Relaxed structures from a DFT study of one Sc atom on free-standing monolayer 1T-ZrS2 with one S vacancy in the upper face

They can include metastable forms and reference structures, such as a clean host or a free molecule. Learned potentials proposed many of the starting structures, and made any amorphous part.

A slab (S31ScZr16, net moment 1 μB), relaxed in r2SCAN+rVV10:
48
Lattice="14.7135 0 0 -7.3568 12.7423 0 0 0 17" pbc="T T F"
S 5.427 11.631 6.573
S 0.054 2.124 6.757
S 10.872 2.18 6.813
S 7.321 8.329 6.813
S 3.662 8.411 6.849
S -5.493 11.731 6.756
S 1.757 11.712 6.847
S 3.815 2.206 6.864
S -1.878 5.287 6.913
S 1.883 5.286 6.928
S -3.719 8.476 6.913
S -0.026 8.482 6.903
S -1.839 11.734 6.927
S 7.328 2.158 6.994
S 5.531 5.271 6.993
S 9.166 5.294 6.99
Zr 12.823 1.087 7.895
Zr 7.35 10.565 7.893
Zr 2.029 1.174 8.07
Zr 3.666 10.613 8.16
Zr -0.004 4.272 8.316
Zr -1.861 7.423 8.341
Zr 1.842 7.46 8.316
Zr -3.661 10.606 8.314
Zr 0.023 10.612 8.315
Zr 9.2 1.056 8.374
Zr 11.01 4.238 8.41
Zr 5.512 7.444 8.374
Zr 9.173 7.419 8.409
Zr 5.6 1.059 8.457
Zr 3.715 4.324 8.457
Zr 7.362 4.254 8.513
S 3.55 0.026 9.724
S 11.161 0.003 9.719
S 12.944 2.975 9.658
S 1.796 3.064 9.726
S 5.582 9.668 9.72
S 9.046 9.727 9.656
S -0.008 6.345 9.768
S -3.668 6.38 9.83
S -1.868 9.567 9.767
S 1.903 9.596 9.751
S 5.506 3.181 9.917
S 9.25 3.159 9.889
S 3.651 6.421 9.851
S 7.359 6.436 9.889
S 0.027 12.697 9.85
Sc 5.981 11.951 10.427

A slab (S31ScZr16, net moment 1 μB), relaxed in r2SCAN+rVV10:
48
Lattice="14.7135 0 0 -7.3568 12.7423 0 0 0 17" pbc="T T F"
S 0.111 2.2 6.633
S 5.509 11.547 6.634
S 10.793 2.264 6.745
S -5.498 11.668 6.843
S -1.871 5.327 6.946
S 7.333 8.361 6.948
S 3.782 2.21 6.951
S 7.299 2.183 7.044
S 1.933 5.317 6.957
S 9.113 5.33 7.041
S 3.719 8.412 6.958
S -3.716 8.463 6.991
S 0.007 8.493 6.977
S -1.829 11.73 6.992
S 1.812 11.701 6.95
S 5.528 5.302 7.14
Zr 12.802 1.104 7.601
Zr 1.917 1.109 8.1
Zr 7.355 10.522 8.1
Zr 0.043 4.294 8.257
Zr 3.662 10.558 8.26
Zr 9.148 1.106 8.367
Zr 10.975 4.269 8.363
Zr -1.849 7.435 8.402
Zr 1.825 7.441 8.437
Zr -3.665 10.611 8.39
Zr -0.005 10.628 8.405
Zr 5.532 1.059 8.53
Zr 3.69 4.26 8.546
Zr 5.511 7.414 8.545
Zr 9.206 7.42 8.528
Zr 7.346 4.253 8.62
S 11.293 0.059 9.614
S 12.947 2.946 9.611
S 3.512 0.024 9.783
S 1.694 3.03 9.781
S -0.011 6.296 9.825
S -1.857 9.567 9.846
S 1.9 9.604 9.827
S 9.092 9.686 9.782
S 5.581 9.753 9.779
S 7.401 0.001 9.897
S 9.274 3.142 9.905
S -3.657 6.334 9.894
S 5.476 3.169 10.02
S 3.629 6.399 9.964
S 7.351 6.415 10.018
Sc 13.574 0.675 10.367

A slab (S31ScZr16, net moment 1 μB), relaxed in r2SCAN+rVV10:
48
Lattice="14.7135 0 0 -7.3568 12.7423 0 0 0 17" pbc="T T F"
S -0.002 2.195 6.573
S 3.804 2.205 6.813
S 10.905 2.205 6.813
S -1.907 5.334 6.848
S 1.903 5.334 6.848
S -5.548 11.601 6.755
S 5.544 11.602 6.756
S 7.355 8.303 6.863
S -3.724 8.436 6.928
S 3.72 8.437 6.927
S -0.002 8.492 6.903
S -1.843 11.693 6.912
S 1.839 11.693 6.912
S 7.355 2.126 6.99
S 5.557 5.285 6.993
S 9.153 5.285 6.994
Zr 1.882 1.061 7.894
Zr 12.827 1.062 7.895
Zr 7.355 10.367 8.067
Zr -0.002 4.228 8.16
Zr -1.822 7.385 8.316
Zr 1.817 7.385 8.315
Zr -3.659 10.578 8.314
Zr -0.003 10.611 8.34
Zr 3.654 10.579 8.314
Zr 5.518 1.056 8.409
Zr 9.191 1.057 8.409
Zr 3.666 4.214 8.373
Zr 11.043 4.215 8.374
Zr 7.355 4.207 8.512
Zr 5.469 7.331 8.455
Zr 9.24 7.331 8.456
S 3.456 0.013 9.657
S 11.252 0.013 9.656
S 1.776 3.043 9.719
S 12.934 3.043 9.719
S 5.601 9.624 9.723
S 9.108 9.624 9.723
S -0.002 6.265 9.751
S 3.622 6.338 9.85
S -1.862 9.545 9.767
S 1.858 9.545 9.766
S -0.002 12.698 9.83
S 5.463 3.12 9.888
S 9.246 3.12 9.889
S -3.626 6.338 9.851
S 7.354 6.351 9.915
Sc -0.001 1.556 10.427

A slab (S31ScZr16, net moment 1 μB), relaxed in r2SCAN+rVV10:
48
Lattice="14.7135 0 0 -7.3568 12.7423 0 0 0 17" pbc="T T F"
Sc 0.012 0.009 6.51
S -0.009 2.222 7.424
S -5.439 11.627 7.425
S 5.449 11.643 7.403
S 3.716 2.147 7.465
S 10.985 2.147 7.477
S 1.861 5.31 7.543
S 7.35 8.443 7.477
S -0.009 8.492 7.54
S 3.691 8.466 7.548
S -1.83 11.702 7.543
S 1.819 11.708 7.548
S 7.352 2.144 7.611
S -1.87 5.314 7.553
S 5.531 5.299 7.611
S 9.178 5.302 7.603
S -3.692 8.469 7.553
Zr 1.969 1.138 8.837
Zr 12.735 1.152 8.859
Zr 7.364 10.457 8.858
Zr 5.534 1.039 9.041
Zr 9.165 1.049 9.044
Zr -0.002 4.267 8.982
Zr 3.665 4.276 9.042
Zr 11.039 4.288 9.032
Zr -1.834 7.439 9.001
Zr 1.822 7.431 8.989
Zr 5.489 7.416 9.045
Zr 9.231 7.42 9.033
Zr -3.665 10.611 8.984
Zr -0.013 10.608 8.989
Zr 3.636 10.596 8.954
Zr 7.348 4.245 9.11
S 3.608 0.037 10.418
S 11.107 0.018 10.4
S 1.834 3.11 10.418
S 12.898 3.11 10.426
S 0.005 6.365 10.445
S -1.844 9.567 10.445
S 1.858 9.569 10.439
S 5.567 9.613 10.4
S 9.139 9.618 10.428
S 5.494 3.174 10.49
S 9.226 3.175 10.482
S -3.667 6.38 10.483
S 3.663 6.38 10.475
S 7.361 6.404 10.483
S -0.002 12.728 10.475

A slab (S31ScZr16, net moment 1 μB), relaxed in r2SCAN+rVV10:
48
Lattice="14.7135 0 0 -7.3568 12.7423 0 0 0 17" pbc="T T F"
Sc 7.355 10.586 6.373
S 3.812 2.182 7.45
S 10.898 2.181 7.449
S -1.865 5.32 7.535
S 1.861 5.32 7.535
S -0.002 8.497 7.542
S -0.002 2.014 7.598
S 7.355 2.147 7.613
S 5.537 5.348 7.608
S 9.173 5.348 7.608
S -3.711 8.514 7.622
S 3.706 8.513 7.621
S 7.354 8.469 7.569
S -1.861 11.675 7.604
S 1.857 11.675 7.604
S -5.607 11.649 7.654
S 5.605 11.649 7.655
Zr 2.09 1.252 8.809
Zr 12.62 1.253 8.809
Zr -0.002 4.274 8.943
Zr -1.82 7.42 8.995
Zr 1.815 7.42 8.995
Zr -0.002 10.616 9.005
Zr 5.59 1.059 9.065
Zr 9.12 1.06 9.064
Zr 3.724 4.337 9.059
Zr 7.355 4.271 9.102
Zr 10.985 4.337 9.059
Zr -3.604 10.576 9.122
Zr 3.599 10.575 9.122
Zr 5.447 7.392 9.151
Zr 9.262 7.392 9.152
Zr 7.354 10.328 9.248
S 3.59 0.047 10.417
S 11.119 0.047 10.416
S 1.829 3.129 10.395
S 12.88 3.13 10.396
S -0.003 6.327 10.436
S 5.503 3.184 10.506
S 9.207 3.183 10.506
S 7.354 6.364 10.533
S -1.816 9.523 10.511
S 1.811 9.522 10.511
S -0.002 12.716 10.545
S -3.63 6.37 10.566
S 3.625 6.369 10.566
S -5.456 9.548 10.627
S 5.451 9.547 10.626

A slab (S31ScZr16, net moment 1 μB), relaxed in r2SCAN+rVV10:
48
Lattice="14.7135 0 0 -7.3568 12.7423 0 0 0 17" pbc="T T F"
Sc 12.844 3.212 6.452
S 3.778 2.22 7.428
S 10.864 2.196 7.375
S 7.349 8.304 7.437
S 0.006 2.093 7.471
S -1.854 5.378 7.468
S -0.001 8.496 7.548
S -1.826 11.697 7.547
S 1.855 11.683 7.543
S 7.325 2.164 7.566
S 1.809 5.294 7.579
S 5.515 5.304 7.607
S 9.194 5.291 7.585
S -3.7 8.476 7.559
S 3.694 8.489 7.599
S -5.585 11.719 7.563
S 5.584 11.78 7.652
Zr 2.073 1.207 8.748
Zr 7.37 10.304 8.71
Zr 12.605 1.249 8.905
Zr 9.207 1.087 9.01
Zr 3.673 4.297 9.042
Zr -1.832 7.433 9.021
Zr 1.788 7.43 8.984
Zr -3.66 10.605 8.959
Zr 0.013 10.624 9
Zr 3.668 10.645 9.015
Zr 5.624 1.049 9.051
Zr -0.067 4.212 9.058
Zr 7.384 4.222 9.097
Zr 11.051 4.259 9.077
Zr 9.275 7.331 9.067
Zr 5.458 7.371 9.073
S 3.612 0.054 10.353
S 1.838 3.082 10.412
S -1.862 9.578 10.445
S 1.847 9.57 10.445
S 5.621 9.596 10.379
S 9.116 9.609 10.363
S 11.036 0.014 10.453
S 12.882 3.123 10.548
S 5.494 3.174 10.477
S 9.193 3.181 10.515
S -3.653 6.4 10.524
S 0.015 6.377 10.461
S 3.652 6.365 10.501
S 7.363 6.382 10.484
S 0.013 12.728 10.487

A slab (S31ScZr16, net moment 1 μB), relaxed in r2SCAN+rVV10:
48
Lattice="14.7135 0 0 -7.3568 12.7423 0 0 0 17" pbc="T T F"
Sc 14.71 0.002 6.447
S 3.831 2.215 7.45
S 7.354 8.318 7.449
S -0.002 2.12 7.541
S 10.88 2.213 7.451
S -5.525 11.685 7.539
S 5.52 11.685 7.541
S 7.355 2.152 7.65
S -1.854 5.311 7.59
S 1.851 5.312 7.592
S 5.54 5.296 7.65
S 9.17 5.296 7.647
S -3.686 8.484 7.589
S -0.001 8.496 7.579
S 3.682 8.483 7.592
S -1.833 11.693 7.59
S 1.829 11.693 7.592
Zr 2.127 1.231 8.772
Zr 12.583 1.23 8.774
Zr 7.354 10.286 8.771
Zr -1.832 7.439 9.025
Zr 1.828 7.439 9.028
Zr -0.003 10.609 9.027
Zr 5.587 1.034 9.094
Zr 9.123 1.034 9.096
Zr -0.003 4.277 9.057
Zr 3.687 4.325 9.095
Zr 11.022 4.324 9.093
Zr 5.456 7.387 9.095
Zr 9.254 7.387 9.092
Zr -3.656 10.605 9.056
Zr 3.651 10.605 9.056
Zr 7.355 4.248 9.182
S 3.598 0.059 10.436
S 11.111 0.06 10.438
S 1.849 3.09 10.436
S 12.86 3.091 10.437
S 5.606 9.595 10.436
S 9.104 9.596 10.435
S 5.493 3.173 10.542
S 9.218 3.173 10.541
S -3.658 6.386 10.549
S -0.004 6.364 10.496
S 7.356 6.4 10.541
S -1.849 9.561 10.495
S 1.844 9.562 10.497
S 3.653 6.386 10.552
S -0.002 12.715 10.552

A slab (S31ScZr16, net moment 1 μB), relaxed in r2SCAN+rVV10:
48
Lattice="14.7135 0 0 -7.3568 12.7423 0 0 0 17" pbc="T T F"
S -5.073 11.872 6.639
S 7.292 8.024 6.93
S -0.017 2.099 6.981
S 3.946 2.238 7.106
S 1.901 5.315 7.147
S 10.826 2.193 7.234
S -1.986 5.319 7.161
S 3.685 8.516 7.216
S -3.864 8.56 7.197
S -0.053 8.573 7.175
S -1.745 11.777 7.262
S 5.579 5.21 7.376
S 9.145 5.255 7.373
Zr 7.917 10.318 7.359
S 1.844 11.734 7.365
S 7.417 2.155 7.452
S 5.794 11.518 7.573
Zr 2.072 1.217 8.152
Zr 12.761 1.255 8.324
Zr -0.04 4.32 8.46
Zr 1.734 7.425 8.549
Zr -1.916 7.46 8.555
Zr -3.592 10.716 8.584
Zr 3.681 4.286 8.746
Zr 9.115 7.344 8.715
Zr 5.424 7.379 8.7
Zr -0.008 10.627 8.747
Zr 5.647 1.073 8.845
Zr 10.991 4.279 8.821
Zr 3.535 10.505 8.784
Zr 9.255 1.04 8.918
Zr 7.36 4.196 8.966
S 8.718 10.032 9.683
S 3.428 0.071 9.947
S 1.741 3.045 9.866
S -1.71 3.081 9.992
S -0.077 6.343 9.992
Sc 6.453 11.335 10.025
S 3.555 6.361 10.116
S -3.683 6.467 10.14
S -1.955 9.551 10.072
S 4.036 12.695 10.136
S 7.322 6.499 10.237
S 1.767 9.463 10.188
S 5.444 3.187 10.296
S 5.247 9.32 10.35
S -0.01 12.668 10.314
S 9.271 3.2 10.361

A slab (S31ScZr16, net moment 1 μB), relaxed in r2SCAN+rVV10:
48
Lattice="14.7135 0 0 -7.3568 12.7423 0 0 0 17" pbc="T T F"
S 5.01 11.797 6.161
S 10.745 2.368 6.461
S 3.581 8.421 6.613
S 1.494 11.811 6.686
S 5.451 5.337 6.948
S -1.719 5.423 6.902
S 9.148 5.418 6.927
S -0.095 8.582 6.874
S 7.128 2.291 6.951
S 1.809 5.237 6.954
S 0.216 0.933 7.087
S 3.593 2.076 7.176
S 7.66 8.698 7.336
S -3.658 8.806 7.377
S -2.191 11.682 7.362
Sc 6.936 11.056 7.472
Zr 12.451 1.188 7.635
Zr 3.477 10.674 7.845
Zr 9.018 1.211 8.134
Zr 11.026 4.378 8.22
Zr 1.829 7.56 8.201
Zr 5.42 7.571 8.233
Zr -0.055 10.688 8.328
Zr 3.735 4.39 8.487
Zr -0.003 4.494 8.484
Zr 7.361 4.456 8.457
Zr -1.792 7.491 8.472
Zr 5.557 1.137 8.608
Zr 9.541 7.276 8.659
Zr 2.052 1.154 8.805
S 11.061 0.103 9.305
S 5.388 9.976 9.321
Zr -3.616 10.505 9.296
S -6.104 11.474 9.302
S 12.938 2.919 9.372
S 1.897 9.664 9.618
S 9.248 3.216 9.69
S 7.507 0.087 9.825
S 3.688 6.578 9.791
S 5.522 3.372 9.948
S 0.149 6.442 9.879
S 7.306 6.594 9.882
Zr 7.678 9.152 9.891
S 1.764 3.255 9.963
S -3.321 6.085 9.983
S -1.514 9.47 10.125
S 3.9 0.188 10.298
S -4.766 8.815 10.839

A slab (S31ScZr16, net moment 1 μB), relaxed in r2SCAN+rVV10:
48
Lattice="14.7135 0 0 -7.3568 12.7423 0 0 0 17" pbc="T T F"
S 1.917 5.226 6.624
S 5.225 11.771 6.624
S -1.869 5.256 6.702
S -0.014 8.517 6.69
S 3.811 8.544 6.744
S 10.951 2.128 6.787
S 5.629 5.342 6.84
S 1.798 11.752 6.845
S 0.172 1.777 6.865
S 9.187 5.394 6.9
S 3.678 1.935 6.982
S 7.327 2.138 6.984
Sc 7.569 11.727 6.978
S -3.705 8.702 7.076
S -1.987 11.645 7.102
S 7.581 9.12 7.342
Zr 1.843 7.414 8.02
Zr 0.05 4.156 8.067
Zr 12.734 1.112 8.183
Zr 3.737 4.292 8.159
Zr -1.751 7.312 8.16
Zr 0.073 10.611 8.228
Zr 11.051 4.238 8.264
Zr 5.459 7.445 8.283
Zr 3.623 10.633 8.266
Zr 9.174 1.103 8.397
Zr 7.401 4.321 8.412
Zr 5.588 1.1 8.483
Zr 9.356 7.365 8.465
Zr 1.987 1.237 8.665
Zr -3.39 10.465 8.858
S 7.386 12.422 9.423
S 0.104 6.311 9.512
S -1.748 3.188 9.622
S 3.648 6.367 9.61
S 1.824 9.434 9.619
S 1.839 3.39 9.745
Zr 7.414 9.988 9.66
S 3.732 12.729 9.736
S 9.262 3.225 9.799
S 5.493 3.286 9.804
S -3.495 6.306 9.768
S 7.342 6.513 9.801
S 0.068 12.684 9.825
S -1.556 9.366 9.889
S -3.67 12.728 9.992
S 5.115 9.367 10.052
S -5.095 9.25 10.376

A slab (S31ScZr16, net moment 1 μB), relaxed in r2SCAN+rVV10:
48
Lattice="14.7135 0 0 -7.3568 12.7423 0 0 0 17" pbc="T T F"
S 11.094 2.119 6.541
S -1.79 5.263 6.499
S 1.895 5.262 6.523
S 5.593 5.292 6.515
S 0.05 8.485 6.516
S 3.738 8.469 6.486
S 7.4 8.481 6.548
S 5.633 11.635 6.453
S 1.884 11.696 6.477
S 0.146 2.05 6.589
S 3.655 2.072 6.648
S 7.383 2.094 6.556
S 9.244 5.302 6.556
S -3.604 8.583 6.62
S -1.869 11.617 6.637
Zr 12.928 0.966 7.941
Zr -1.759 7.33 7.928
Zr 1.932 7.423 7.904
Zr 0.184 10.614 7.932
Zr 3.733 10.618 7.924
Zr 5.595 1.05 8.043
Zr 9.256 1.048 7.98
Zr 0.011 4.248 7.958
Zr 7.415 4.241 8.003
Zr 11.069 4.181 8.016
Zr 3.799 4.312 7.951
Zr 5.558 7.434 7.992
Zr 9.224 7.416 7.985
Zr 7.116 10.457 8.096
Zr 1.887 1.316 8.254
Zr -3.343 10.452 8.29
S -5.514 9.643 9.349
S -1.784 3.132 9.421
S 0.06 6.347 9.393
S 3.684 6.344 9.435
S -3.608 6.362 9.401
S 1.91 9.526 9.414
S -3.69 12.682 9.439
S 0.062 12.693 9.442
S 11.025 0.001 9.532
S 5.566 3.184 9.455
S 9.252 3.165 9.453
S 7.42 6.366 9.458
S -7.271 12.712 9.528
S 1.862 3.3 9.573
S -1.622 9.434 9.562
S 5.425 9.423 9.625
Sc 5.537 11.646 10.547
